Relaxed structures: amorphous SiO2/HfO2 with an oxide layer of 50% Ho and 50% Tc

Each slab has the added oxide between SiO2 below and HfO2 above. Learned potentials melted, quenched and relaxed it. DFT then relaxed only its middle, for up to 12 steps.

A slab (Hf24Ho4O116Si24Tc4), relaxed in r2SCAN:
172
Lattice="10.5 0 0 0 10.5 0 0 0 31" pbc="T T F"
O 4.412 6.795 5.339
O 7.144 5.593 5.44
O 6.762 8.245 5.478
O 9.366 8.758 5.487
O 7.743 0.365 5.673
O 1.712 7.989 5.669
O 9.973 4.476 5.921
O 1.966 5.513 5.875
Si 6.051 6.814 5.854
Si 2.872 6.86 6.059
Si 7.913 9.271 6.067
O 7.751 3.126 6.218
Si 8.308 4.665 6.244
O 5.55 1.588 6.348
Si 0.274 8.526 6.307
Si 7.18 1.645 6.548
Si 0.908 4.649 6.78
O 0.64 10.018 6.798
O 3.124 0.401 6.899
O 1.903 3.441 7.303
Si 4.538 0.977 7.466
O 5.881 6.712 7.465
O 10.245 7.582 7.506
O 8.402 5.485 7.641
O 3.268 7.054 7.637
O 7.734 9.245 7.716
Si 1.796 0.036 7.769
O 4.245 4.676 7.841
O 7.498 1.3 8.126
O 0.429 5.288 8.213
Si 4.544 6.226 8.223
Si 3.195 3.532 8.315
Si 9.655 6.299 8.291
O 5.365 10.351 8.316
O 4.045 2.17 8.424
O 1.057 1.199 8.663
Si 6.973 10.341 8.675
O 2.264 9.379 8.814
O 4.902 6.389 9.771
O 9.416 6.802 9.82
O 2.931 3.78 9.932
Si 0.425 1.174 10.207
O 7.211 9.943 10.184
Si 2.148 9.257 10.405
O 0.335 2.729 10.607
O 1.261 7.934 10.574
O 9.414 0.646 10.669
O 1.411 0.117 10.977
Si 0.067 6.955 10.989
O 3.612 9.073 11.031
O 0.706 5.472 11.099
Si 7.914 0.434 11.245
O 6.937 5.36 11.305
Si 5.426 6.002 11.251
O 6.981 1.749 11.377
Si 3.36 3.767 11.518
Si 0.412 3.983 11.629
O 4.221 5.101 11.867
O 4.481 2.617 11.96
O 5.472 7.393 12.091
O 1.914 3.672 12.336
O 9.365 4.119 12.256
O 10.072 7.519 12.418
Si 4.218 8.418 12.393
Si 5.993 2.374 12.543
Si 7.842 4.757 12.592
O 7.684 10.094 12.652
O 6.812 3.622 13.133
O 4.981 9.63 13.142
O 3.037 7.767 13.211
Ho 8.299 7.942 13.64
O 7.963 5.888 13.703
Si 6.335 10.259 13.713
O 6.009 1.331 13.796
Ho 1.209 7.664 14.265
O 1.369 10.064 14.52
O 6.882 9.396 14.945
O 9.721 7.869 15.107
O 8.765 0.525 15.269
O 5.049 5.939 15.328
O 0.738 2.777 15.435
O 3.028 4.125 15.384
O 3.23 1.209 15.501
O 0.919 5.752 15.472
O 2.501 8.519 16.01
Tc 2.249 10.442 15.957
Tc 1.506 4.121 16.09
Tc 7.963 10.452 16.632
O 7.309 5.942 16.779
Ho 9.575 6.488 16.768
Tc 5.607 5.887 16.889
O 6.321 0.519 17.057
O 8.285 8.843 17.057
O 1.047 0.319 17.178
O 9.993 4.38 17.195
O 3.61 10.105 17.492
O 5.058 4.354 17.585
O 5.019 7.383 17.617
O 1.897 3.945 17.797
O 0.714 7.538 17.824
O 8.927 0.819 17.883
Hf 2.563 8.284 18.06
Hf 5.128 0.318 18.795
Hf 10.436 4.144 19.06
O 9.139 6.063 19.062
Hf 10.431 0.321 19.186
O 3.221 6.794 19.21
O 6.515 2.039 19.378
O 9.303 9.136 19.351
O 6.458 9.242 19.392
O 0.829 2.181 19.534
O 1.417 9.287 19.532
O 3.984 1.83 19.616
Hf 5.323 3.7 19.642
O 6.046 5.698 19.555
O 0.993 5.67 19.777
Hf 10.401 7.478 19.818
O 4.018 9.365 19.801
Hf 5.184 7.559 19.932
O 8.894 3.654 20.305
O 3.666 4.142 20.606
O 9.124 0.667 20.71
Hf 2.368 2.353 20.856
Ho 7.869 5.684 20.892
Hf 7.871 9.276 20.898
Hf 7.728 2.119 21.034
Hf 2.535 5.767 21.025
O 8.97 7.556 21.248
Hf 2.643 9.104 21.247
O 6.454 3.816 21.386
O 6.501 7.6 21.431
O 6.649 0.414 21.518
O 1.852 0.494 21.485
O 1.373 3.966 21.518
O 3.803 7.391 21.473
O 1.267 7.568 21.454
O 4.795 2.229 23.106
O 10.049 2.227 23.082
O 4.794 5.728 23.105
O 10.048 5.726 23.082
O 4.794 9.227 23.106
O 10.048 9.226 23.082
O 2.077 2.22 23.291
O 7.322 2.23 23.289
O 2.076 5.722 23.288
O 7.321 5.727 23.29
O 2.077 9.223 23.291
O 7.319 9.228 23.292
Hf 0.963 0.472 23.57
Hf 6.207 0.479 23.587
Hf 0.962 3.972 23.567
Hf 6.207 3.978 23.588
Hf 0.962 7.473 23.567
Hf 6.207 7.476 23.587
Hf 3.542 2.221 24.689
Hf 8.799 2.227 24.669
Hf 3.541 5.722 24.687
Hf 8.799 5.726 24.669
Hf 3.543 9.222 24.689
Hf 8.798 9.226 24.669
O 10.09 0.476 25.037
O 10.093 3.973 25.038
O 10.092 7.477 25.036
O 2.394 0.471 25.11
O 4.838 0.475 25.061
O 7.651 0.48 25.104
O 2.395 3.972 25.105
O 4.838 3.975 25.063
O 7.653 3.979 25.105
O 2.394 7.471 25.105
O 4.838 7.473 25.062
O 7.652 7.476 25.104

A slab (Hf24Ho4O116Si24Tc4), relaxed in r2SCAN:
172
Lattice="10.5 0 0 0 10.5 0 0 0 31" pbc="T T F"
O 4.008 6.889 5.404
O 0.987 2.714 5.541
O 1.86 5.415 5.53
O 1.375 8.033 5.587
O 0.278 0.039 5.734
O 5.607 4.732 5.774
O 6.736 7.254 5.788
O 9.162 8.438 5.941
Si 2.464 6.873 6
O 5.872 1.86 6.124
Si 5.41 6.345 6.098
Si 0.933 4.253 6.163
Si 0.179 8.973 6.24
O 9.908 4.815 6.268
Si 1.073 1.298 6.393
O 6.916 9.828 6.387
O 2.594 0.757 6.614
Si 6.163 3.413 6.591
O 7.766 3.491 6.61
Si 7.649 8.38 6.579
Si 6.219 0.589 7.121
Si 8.824 4.387 7.409
O 2.664 7.051 7.62
O 1.383 4.031 7.692
O 5.21 6.527 7.696
O 4.829 0.07 7.817
O 0.377 8.959 7.839
O 0.527 1.597 7.923
Si 3.307 0.58 8.069
O 5.564 3.476 8.092
O 8.032 5.595 8.089
O 7.292 1.156 8.234
O 7.77 8.082 8.189
Si 3.836 6.4 8.547
O 9.531 3.603 8.649
O 3.392 2.081 8.692
Si 0.557 3.048 8.671
O 3.46 4.846 8.67
Si 4.21 3.451 8.955
O 2.446 10.055 9.032
Si 7.941 6.799 9.145
Si 1.041 9.296 9.315
Si 7.348 0.791 9.791
O 9.282 6.798 10.024
O 4.128 7.102 9.983
O 8.517 10.211 9.956
O 1.184 2.986 10.106
O 1.138 7.858 10.134
O 6.727 6.672 10.198
O 0.354 10.258 10.441
O 6.013 0.168 10.497
O 4.72 3.441 10.494
O 7.727 2.164 10.633
Si 5.384 6.991 11.027
Si 10.41 7.307 11.06
Si 9.374 10.039 11.345
Si 8.679 2.361 11.882
O 9.548 3.711 11.913
Si 4.423 4.169 11.895
O 5.599 8.391 11.867
O 9.793 8.548 11.932
Si 6.231 9.919 11.95
Ho 1.322 2.353 11.995
O 5.089 5.671 11.975
O 9.738 1.123 12.081
O 0.29 6.065 12.05
O 2.865 4.15 12.263
O 7.805 10.022 12.321
O 5.369 0.331 13.044
Si 10.179 4.864 12.968
O 5.03 3.144 13.08
O 2.947 1.605 13.265
O 7.756 2.396 13.284
Si 4.549 1.605 13.603
O 0.787 3.887 13.699
O 9.074 5.393 13.981
Ho 2.832 3.645 14.467
O 3.482 5.761 14.824
O 1.162 7.723 14.911
Tc 8.197 1.988 14.969
O 6.109 6.337 15.036
O 9.826 1.64 15.091
O 4.561 1.891 15.214
O 7.336 0.636 15.437
Ho 8.22 5.907 15.818
O 7.806 3.373 15.957
Tc 4.645 6.409 15.963
O 3.724 7.93 16.289
O 9.38 7.765 16.39
Tc 0.6 7.95 16.461
O 2.51 3.428 16.671
O 9.838 4.764 16.776
O 0.985 9.528 16.987
O 4.59 5.167 17.11
Ho 4.33 1.965 17.401
O 5.851 7.418 17.4
O 1.269 6.679 17.509
Hf 1.131 4.472 17.628
O 5.898 0.072 17.726
O 3.287 0.072 17.873
O 8.681 1.394 17.86
O 7.525 5.401 17.922
Hf 4.538 8.901 17.988
O 6.482 2.668 18.122
Hf 8.569 3.69 18.145
O 0.114 3.009 18.496
Tc 7.428 0.439 18.604
O 8.107 9.422 18.75
O 3.023 8.308 19.169
Hf 1.777 9.983 19.232
Hf 6.369 6.485 19.278
O 2.135 4.818 19.439
O 0.39 8.607 19.501
O 10.17 5.28 19.559
O 4.422 1.899 19.682
O 5.486 8.361 19.719
O 5.193 4.897 19.763
O 1.643 1.363 20.061
Hf 6.081 3.045 20.101
O 8.027 3.692 20.111
Hf 1.005 6.814 20.066
O 7.131 1.009 20.196
Hf 1.036 3.23 20.364
O 7.713 6.472 20.629
O 2.556 9.906 21.107
O 2.63 6.754 21.245
Hf 3.779 5.056 21.344
Hf 9.044 5.201 21.312
Hf 4.082 8.456 21.282
Hf 3.478 1.293 21.373
O 2.649 3.292 21.553
O 10.443 6.62 21.726
O 5.175 3.306 21.837
O 10.244 3.468 21.759
O 5.059 6.681 21.784
O 4.91 10.309 21.772
O 3.869 1.518 23.437
O 9.12 1.521 23.426
O 3.869 5.017 23.437
O 9.123 5.023 23.423
O 3.866 8.525 23.438
O 9.12 8.532 23.423
O 1.151 1.522 23.629
O 6.398 1.519 23.631
O 1.152 5.019 23.625
O 6.398 5.022 23.623
O 1.149 8.524 23.63
O 6.395 8.522 23.625
Hf 0.037 3.27 23.908
Hf 5.284 3.27 23.917
Hf 0.039 6.771 23.907
Hf 5.283 6.771 23.918
Hf 0.035 10.274 23.911
Hf 5.281 10.271 23.921
Hf 2.621 1.519 25.023
Hf 7.875 1.52 25.014
Hf 2.62 5.017 25.021
Hf 7.874 5.022 25.008
Hf 2.619 8.521 25.024
Hf 7.872 8.522 25.009
O 1.473 3.271 25.445
O 3.918 3.266 25.393
O 6.728 3.274 25.439
O 9.168 3.273 25.379
O 1.476 6.768 25.439
O 3.918 6.769 25.394
O 6.729 6.773 25.437
O 9.171 6.774 25.376
O 1.474 10.272 25.444
O 3.917 10.27 25.399
O 6.727 10.269 25.442
O 9.169 10.274 25.386

A slab (Hf24Ho4O116Si24Tc4), relaxed in r2SCAN:
172
Lattice="10.5 0 0 0 10.5 0 0 0 31" pbc="T T F"
O 7.545 0.778 5.314
O 10.329 0.141 5.43
O 1.851 8.677 5.542
O 4.796 1.503 5.657
O 2.276 0.732 5.808
O 6.737 3.185 5.826
O 2.401 5.958 5.759
Si 8.825 0.057 6.042
O 4.416 7.71 6.043
O 8.548 8.969 6.037
Si 6.364 1.635 6.071
Si 1.202 10.078 6.135
O 6.147 5.694 6.237
Si 2.773 7.508 6.195
O 2.776 3.269 6.317
Si 3.366 1.736 6.424
Si 2.027 4.667 6.727
O 0.393 4.509 6.774
Si 6.69 4.343 6.938
O 9.346 6.672 6.978
Si 5.548 6.995 6.999
Si 8.456 7.984 7.303
O 8.212 4.478 7.481
O 6.854 7.806 7.511
O 8.913 0.657 7.574
Si 9.656 5.201 7.589
O 6.475 1.238 7.653
O 0.888 9.844 7.725
O 2.497 7.604 7.794
O 3.584 1.217 7.94
O 5.593 3.934 8.08
O 2.55 5.073 8.215
O 4.798 6.534 8.359
Si 7.773 1.135 8.636
O 9.142 8.653 8.607
Si 3.217 6.475 8.705
Si 0.05 9.358 9.028
O 10.115 5.268 9.136
O 8.277 2.524 9.313
Si 3.91 1.094 9.525
Si 5.353 3.694 9.671
O 7.381 0.207 9.904
O 5.154 2.098 9.867
O 0.941 8.331 9.921
O 10.213 0.099 10.02
O 4.334 10.11 10.089
O 2.887 6.546 10.269
O 2.637 1.564 10.418
O 4.041 4.292 10.383
O 6.671 4.323 10.385
Si 7.901 3.312 10.694
Si 10.389 5.057 10.704
O 1.395 4.504 11.097
Si 2.907 5.144 11.114
O 9.226 4.064 11.242
O 10.302 6.489 11.429
Si 7.288 0.629 11.486
Si 0.682 7.848 11.452
O 7.238 2.245 11.712
Si 4.551 9.79 11.699
Si 10.151 10.494 11.652
Si 2.393 1.353 12.034
O 4.424 8.223 12.13
O 10.278 8.973 12.128
O 6.037 10.332 12.109
O 8.696 0.352 12.218
O 0.842 0.891 12.229
O 3.416 0.149 12.485
O 1.917 7.755 12.474
O 3.33 5.637 12.614
O 2.622 2.669 12.897
Si 3.38 7.296 13.002
O 10.367 3.12 13.612
O 0.476 5.974 14.15
Ho 1.789 4.115 14.246
O 9.201 8.056 14.155
O 7.989 3.71 14.646
O 3.648 7.354 14.56
O 9.123 1.126 15.032
Tc 9.362 2.839 15.016
Tc 10.353 7.328 15.07
O 1.387 0.621 15.241
O 1.299 8.241 15.337
O 3.435 4.353 15.712
O 0.346 3.594 15.958
O 6.832 0.33 16.434
O 3.441 10.179 16.385
O 5.962 3.51 16.481
O 9.747 6.479 16.509
O 9.783 9.13 16.538
O 5.154 6.215 16.551
Ho 3.298 7.876 16.596
Tc 1.808 0.693 16.87
Tc 4.695 4.596 16.865
O 8.676 2.682 16.985
Hf 8.66 0.278 17.09
O 2.548 2.182 17.216
O 5.343 8.596 17.326
Hf 5.168 0.007 17.372
O 0.13 1.06 17.465
O 1.58 7.201 18.116
Hf 10.047 7.939 18.118
Ho 0.113 3.186 18.199
O 1.884 10.041 18.349
O 5.368 1.847 18.378
Hf 7.144 2.997 18.419
O 3.943 4.553 18.426
O 6.415 5.003 18.516
O 8.386 9.194 18.54
Ho 6.655 7.333 18.571
O 8.046 1.11 18.936
O 8.75 6.592 18.967
O 1.268 4.708 19.334
O 8.873 3.714 19.429
O 4.837 10.137 19.388
O 4.819 6.98 19.694
O 1.157 2.029 19.867
O 0.25 8.473 19.967
Hf 1.593 6.824 20.096
Hf 4.966 1.563 20.341
O 6.261 3.211 20.321
Hf 5.007 4.912 20.277
Hf 8.206 10.123 20.397
Hf 1.438 10.231 20.4
Hf 8.565 5.311 20.469
O 6.81 8.558 20.488
O 3.751 3.199 20.592
O 2.735 8.463 20.64
Hf 1.865 3.595 20.816
Hf 4.782 8.699 20.759
O 10.073 0.306 21.032
O 3.203 0.621 21.108
O 6.627 0.657 21.129
O 3.063 5.657 21.072
O 6.709 5.814 21.082
O 10.345 5.955 21.104
O 1.433 4.545 22.694
O 4.934 4.545 22.692
O 8.437 4.547 22.69
O 1.426 9.796 22.687
O 4.935 9.795 22.687
O 8.445 9.797 22.687
O 1.433 1.824 22.881
O 4.934 1.82 22.883
O 8.436 1.823 22.878
O 1.432 7.071 22.883
O 4.933 7.07 22.884
O 8.434 7.073 22.879
Hf 3.181 0.709 23.17
Hf 6.687 0.708 23.169
Hf 10.184 0.704 23.172
Hf 3.181 5.956 23.177
Hf 6.684 5.957 23.174
Hf 10.182 5.954 23.174
Hf 1.433 3.29 24.276
Hf 4.935 3.292 24.273
Hf 8.436 3.29 24.272
Hf 1.431 8.543 24.271
Hf 4.934 8.543 24.27
Hf 8.436 8.543 24.27
O 3.184 4.585 24.649
O 6.686 4.585 24.645
O 10.18 4.582 24.648
O 3.18 9.836 24.638
O 6.686 9.835 24.639
O 10.185 9.834 24.65
O 3.184 2.144 24.698
O 6.685 2.143 24.697
O 10.184 2.139 24.699
O 3.182 7.396 24.699
O 6.684 7.395 24.697
O 10.181 7.391 24.699

A slab (Hf24Ho4O116Si24Tc4), relaxed in r2SCAN:
172
Lattice="10.5 0 0 0 10.5 0 0 0 31" pbc="T T F"
O 3.939 5.173 5.332
O 6.318 6.711 5.309
O 8.316 8.392 5.488
O 9.181 1.003 5.629
O 1.421 1.264 5.563
O 1.202 4.577 5.628
O 3.978 0.631 5.764
O 8.992 4.563 5.826
O 10.44 6.802 5.835
O 5.67 9.144 5.796
O 0.269 9.429 5.764
O 6.534 1.057 5.988
Si 5.37 5.598 6.001
Si 0.126 0.5 6.147
Si 6.825 8.054 6.071
O 6.305 4.277 6.157
Si 2.709 4.539 6.22
Si 9.786 8.22 6.194
Si 10.389 5.257 6.308
Si 5.329 0.082 6.438
Si 2.78 1.459 6.432
O 3.137 3.019 6.517
Si 7.97 1.132 6.711
Si 7.769 4.099 6.816
O 8.038 2.604 7.346
O 4.993 6.322 7.402
O 2.613 5.385 7.604
O 7.034 8.044 7.699
O 0.086 0.824 7.759
O 9.595 8.329 7.81
O 8.042 10.459 7.823
O 2.591 0.856 7.933
O 10.423 5.112 7.943
O 5.168 0.045 8.061
O 7.86 4.992 8.165
Si 3.793 6.082 8.445
Si 8.206 8.943 8.388
Si 1.27 0.757 8.86
Si 9.235 4.966 9.035
O 3.319 7.423 9.212
O 4.43 5.067 9.524
O 1.336 9.854 9.646
Si 5.196 0.275 9.709
O 1.017 1.934 9.903
O 9.258 3.623 9.97
O 8.246 8.761 9.957
O 9.178 6.164 10.121
O 6.696 0.529 10.282
O 4.726 9.346 10.333
O 4.351 1.545 10.377
Si 3.817 8.047 10.64
Si 5.13 5.378 10.944
O 6.716 5.66 10.922
Si 1.328 9.497 11.227
Si 8.199 6.029 11.426
Si 8.955 8.754 11.404
Si 1.198 1.969 11.511
O 4.508 6.812 11.458
O 0.05 8.566 11.52
Si 9.048 3.312 11.561
O 2.606 8.581 11.57
Si 4.093 2.551 11.691
O 4.857 3.997 11.73
Si 7.395 0.69 11.75
O 7.859 2.252 11.847
O 2.5 2.864 11.764
O 8.732 10.269 11.903
O 1.351 0.42 12.032
O 10.418 2.693 12.171
O 8.297 7.468 12.178
O 8.716 4.743 12.295
O 6.494 0.146 12.947
O 4.447 1.885 13.089
Ho 5.362 0.8 14.499
O 3.703 7.093 14.89
O 2.842 3.643 15.037
O 7.304 1.936 15.092
O 8.007 6.764 15.107
O 3.16 0.885 15.444
O 9.579 0.895 16.003
Tc 3.145 2.45 16.166
O 4.962 2.472 16.279
O 6.854 10.169 16.253
Tc 7.87 1.032 16.437
O 7.324 4.465 16.518
Tc 8.317 5.865 16.475
Tc 3.632 6.825 16.539
O 9.976 5.372 16.552
O 1.436 2.297 16.876
O 4.956 5.819 17.048
O 2.176 5.999 17.007
O 3.675 8.324 17.355
Hf 0.188 0.858 17.832
O 7.351 2.036 17.767
O 3.327 3.353 17.929
Ho 0.951 4.279 17.926
O 7.949 6.778 17.9
Ho 5.656 3.739 18.017
O 1.677 10.152 18.092
O 9.901 2.758 18.227
O 8.928 10.386 18.171
O 4.859 10.301 19.031
Hf 3.035 9.562 19.41
O 5.247 2.346 19.592
O 10.054 4.749 19.741
O 1.872 7.717 19.665
O 2.081 4.634 19.826
O 4.666 4.892 19.794
O 10.414 1.053 19.962
Hf 8.895 2.861 19.973
O 7.349 4.206 20.005
O 4.412 7.913 19.96
O 9.699 8.195 19.977
O 2.779 1.104 20.147
Ho 8.599 6.336 20.068
Hf 8.841 10.023 20.145
Hf 3.401 2.997 20.212
Hf 3.195 6.353 20.327
Hf 5.737 0.619 20.512
O 7.717 1.286 20.487
O 7.019 9.296 20.56
O 1.999 9.617 21.339
Hf 5.881 4.722 21.415
O 6.954 6.492 21.37
Hf 0.674 8.043 21.388
Hf 1.162 0.95 21.542
Hf 0.694 4.632 21.49
Hf 5.687 8.108 21.47
O 1.841 2.902 21.655
O 9.713 3.08 21.81
O 1.869 6.34 21.818
O 4.591 3.143 21.897
O 9.848 6.337 21.899
O 4.76 9.923 21.87
O 9.977 9.924 21.911
O 4.525 6.307 21.952
O 0.544 1.149 23.564
O 5.794 1.149 23.566
O 0.545 4.658 23.561
O 5.795 4.654 23.565
O 0.546 8.156 23.563
O 5.795 8.155 23.565
O 3.267 1.159 23.759
O 8.517 1.16 23.759
O 3.268 4.658 23.76
O 8.516 4.658 23.758
O 3.267 8.157 23.758
O 8.518 8.157 23.759
Hf 9.63 2.91 24.048
Hf 4.382 6.409 24.049
Hf 9.633 6.408 24.046
Hf 4.383 9.908 24.048
Hf 9.633 9.908 24.047
Hf 4.381 2.909 24.052
Hf 1.797 1.155 25.148
Hf 7.047 1.156 25.15
Hf 1.796 4.657 25.148
Hf 7.047 4.657 25.15
Hf 1.796 8.156 25.148
Hf 7.048 8.156 25.149
O 0.504 2.909 25.517
O 5.754 2.907 25.523
O 0.503 6.409 25.52
O 5.754 6.411 25.521
O 0.503 9.908 25.52
O 5.754 9.909 25.521
O 2.944 2.907 25.576
O 8.195 2.909 25.575
O 2.944 6.407 25.573
O 8.196 6.406 25.574
O 2.944 9.907 25.572
O 8.195 9.907 25.572

A slab (Hf24Ho4O116Si24Tc4), relaxed in r2SCAN:
172
Lattice="10.5 0 0 0 10.5 0 0 0 31" pbc="T T F"
O 1.486 5.811 5.267
O 2.027 2.975 5.523
O 1.448 0.438 5.561
O 0.643 8.482 5.623
O 9.312 0.175 5.942
O 3.98 1.221 5.938
O 10.128 4.132 6.02
Si 1.259 4.335 5.98
O 6.756 0.891 6.104
Si 1.515 7.2 6.176
O 5.111 9.277 6.185
Si 0.287 9.986 6.183
Si 2.407 1.551 6.257
O 3.102 7.544 6.39
Si 5.26 0.381 6.509
Si 8.188 0.898 6.916
Si 4.492 8.036 7.068
O 8.543 2.497 7.243
O 7.865 5.227 7.197
Si 9.067 4.085 7.275
O 5.612 6.841 7.263
O 1.867 4.511 7.483
O 0.76 6.857 7.582
O 0.387 9.993 7.806
O 2.063 1.444 7.887
O 5.217 0.581 8.11
Si 6.961 6.324 8.062
O 8.077 10.421 8.261
Si 0.943 5.465 8.403
O 10.018 4.666 8.526
O 7.754 7.709 8.495
O 4.125 8.691 8.525
Si 0.948 0.635 8.807
Si 7.724 9.164 9.186
Si 4.861 9.972 9.218
O 10.493 1.83 9.407
O 6.69 5.42 9.381
O 1.563 5.797 9.821
O 6.23 9.294 9.782
O 8.147 3.107 10.033
O 1.404 10.094 10.004
Si 6.994 4.208 10.427
O 8.809 9.385 10.369
O 4.167 0.195 10.479
Si 9.582 2.521 10.595
O 5.57 3.473 10.65
Si 2.349 6.161 11.181
O 2.59 7.806 11.179
O 10.261 3.816 11.337
O 3.587 5.111 11.27
Si 1.751 9.257 11.369
O 9.427 1.246 11.627
Si 8.507 10.397 11.632
Si 4.464 3.816 11.794
O 7.438 4.888 11.829
O 9.552 6.598 11.813
O 7.006 0.288 11.874
Si 3.813 0.718 12.018
O 3.702 2.388 12.055
Si 10.318 5.171 12.241
O 0.512 8.745 12.291
O 2.396 10.436 12.27
O 1.359 5.684 12.384
O 6.029 7.054 12.65
Si 9.714 7.933 12.763
O 8.628 9.178 12.817
Si 6.466 5.552 12.979
Ho 6.229 9.146 13.009
O 5.241 4.448 13.106
O 4.725 0.11 13.168
O 9.777 4.81 13.726
O 9.507 7.345 14.285
O 7.382 5.579 14.359
Si 8.957 5.843 14.668
O 0.637 3.141 14.988
O 6.736 9.244 15.412
O 5.296 6.57 15.549
O 2.303 1.114 15.578
O 5.059 0.928 15.879
O 7.61 1.377 16.111
O 3.558 8.403 16.108
Tc 1.06 2.09 16.195
O 9.178 5.595 16.245
Tc 6.474 0.099 16.477
O 10.283 0.915 16.551
O 4.989 4.143 16.803
Tc 5.295 5.801 17.036
O 1.347 7.372 17.332
O 2.114 2.818 17.492
Tc 2.749 8.261 17.577
O 10.126 3.187 17.657
Ho 3.77 1.32 17.752
O 6.827 6.136 17.822
O 2.261 9.955 17.791
O 3.987 6.641 17.908
O 7.73 10.22 17.909
Hf 8.815 1.561 17.99
Hf 8.941 4.758 17.974
O 5.34 10.183 17.978
O 7.607 3.208 18.092
O 5.062 1.994 19.329
O 10.237 1.183 19.435
O 10.403 5.189 19.409
O 2.777 8.175 19.528
Ho 1.271 3.182 19.647
O 2.597 1.356 19.685
O 5.354 4.917 19.723
O 7.681 1.361 19.836
O 2.52 4.995 19.797
O 7.91 4.972 19.84
O 5.407 8.231 19.752
O 7.898 8.227 19.79
O 0.15 8.257 19.791
Hf 6.672 9.873 19.783
Hf 6.513 3.209 20.027
Ho 1.25 10.123 20.013
Hf 1.256 6.608 20.161
Hf 6.535 6.599 20.203
O 5.096 10.284 21.104
Hf 3.931 1.496 21.226
O 10.267 3.11 21.239
Hf 9.145 1.333 21.3
Hf 3.916 4.853 21.276
Hf 4.03 8.424 21.296
Hf 9.245 8.37 21.311
Hf 9.244 4.848 21.365
O 5.123 3.147 21.573
O 10.39 6.531 21.64
O 5.078 6.609 21.618
O 10.271 10.164 21.577
O 2.573 3.128 21.679
O 7.784 3.157 21.724
O 2.564 6.747 21.727
O 2.637 10.026 21.713
O 7.764 10.047 21.658
O 7.824 6.613 21.788
O 3.709 1.369 23.405
O 8.956 1.378 23.393
O 3.713 4.871 23.403
O 8.958 4.876 23.397
O 3.713 8.364 23.408
O 8.96 8.373 23.398
O 1.182 1.364 23.589
O 6.429 1.379 23.597
O 1.183 4.863 23.591
O 6.431 4.881 23.602
O 1.187 8.363 23.596
O 6.431 8.375 23.6
Hf 2.299 3.115 23.883
Hf 7.544 3.128 23.882
Hf 2.301 6.612 23.886
Hf 7.546 6.627 23.886
Hf 2.299 10.115 23.888
Hf 7.544 10.128 23.88
Hf 4.96 1.374 24.991
Hf 10.209 1.366 24.977
Hf 4.96 4.874 24.993
Hf 10.21 4.864 24.981
Hf 4.962 8.371 24.995
Hf 10.211 8.364 24.982
O 0.858 3.112 25.404
O 3.666 3.123 25.36
O 6.109 3.125 25.413
O 8.917 3.124 25.353
O 0.855 6.611 25.405
O 3.663 6.615 25.368
O 6.108 6.627 25.419
O 8.915 6.622 25.359
O 0.854 10.114 25.405
O 3.663 10.121 25.366
O 6.106 10.125 25.41
O 8.913 10.127 25.351
